Relaxed crystal structures

Li8PtO6 (R-3), relaxed in r2SCAN:
{"group": "R-3", "cell": {"a": 5.392, "c": 14.951}, "sites": [["Li", "6c", 0, 0, 0.3424], ["Li", "18f", 0.0171, 0.3158, 0.2158], ["Pt", "3a", 0, 0, 0], ["O", "18f", 0.0122, 0.3168, 0.0803]]}

Li8SnO6 (R-3), relaxed in r2SCAN:
{"group": "R-3", "cell": {"a": 5.439, "c": 15.24}, "sites": [["Li", "6c", 0, 0, 0.3448], ["Li", "18f", 0.0219, 0.3139, 0.2128], ["Sn", "3a", 0, 0, 0], ["O", "18f", 0.0124, 0.3163, 0.0812]]}

Li6CaMg2O6 (R-3), relaxed in r2SCAN:
{"group": "R-3", "cell": {"a": 5.499, "c": 15.654}, "sites": [["Mg", "6c", 0, 0, 0.3325], ["Li", "18f", 0.0014, 0.3368, 0.2084], ["Ca", "3a", 0, 0, 0], ["O", "18f", -0.0013, 0.348, 0.081]]}

Li8TeO6 (R-3), relaxed in r2SCAN:
{"group": "R-3", "cell": {"a": 5.527, "c": 15.745}, "sites": [["Li", "6c", 0, 0, 0.3481], ["Li", "18f", 0.0171, 0.3153, 0.2117], ["Te", "3a", 0, 0, 0], ["O", "18f", 0.0128, 0.3255, 0.0843]]}

Li6Ca2CdO6 (R-3), relaxed in r2SCAN:
{"group": "R-3", "cell": {"a": 5.716, "c": 16.353}, "sites": [["Ca", "6c", 0, 0, 0.3329], ["Li", "18f", -0.0063, 0.3362, 0.2064], ["Cd", "3a", 0, 0, 0], ["O", "18f", -0.0004, 0.3353, 0.0866]]}

Li6CaPb2O6 (R-3), relaxed in r2SCAN:
{"group": "R-3", "cell": {"a": 5.916, "c": 17.495}, "sites": [["Pb", "6c", 0, 0, 0.3541], ["Li", "18f", 0.0025, 0.308, 0.2049], ["Ca", "3a", 0, 0, 0], ["O", "18f", 0.0284, 0.3236, 0.0942]]}

Tl6Si2O7 (R-3), relaxed in r2SCAN:
{"group": "R-3", "cell": {"a": 9.357, "c": 13.648}, "sites": [["Tl", "18f", 0.2672, 0.2289, 0.2808], ["Si", "6c", 0, 0, 0.1203], ["O", "3a", 0, 0, 0], ["O", "18f", 0.0067, 0.1674, 0.161]]}

Li8ZrO6 (R-3), relaxed in r2SCAN:
{"group": "R-3", "cell": {"a": 5.457, "c": 15.419}, "sites": [["Li", "6c", 0, 0, 0.3451], ["Li", "18f", 0.0222, 0.3151, 0.2115], ["Zr", "3a", 0, 0, 0], ["O", "18f", 0.0112, 0.3175, 0.0817]]}

Li6SrCa2O6 (R-3), relaxed in r2SCAN:
{"group": "R-3", "cell": {"a": 5.879, "c": 16.468}, "sites": [["Ca", "6c", 0, 0, 0.3335], ["Li", "18f", 0.0057, 0.3326, 0.204], ["Sr", "3a", 0, 0, 0], ["O", "18f", -0.0009, 0.3442, 0.0868]]}
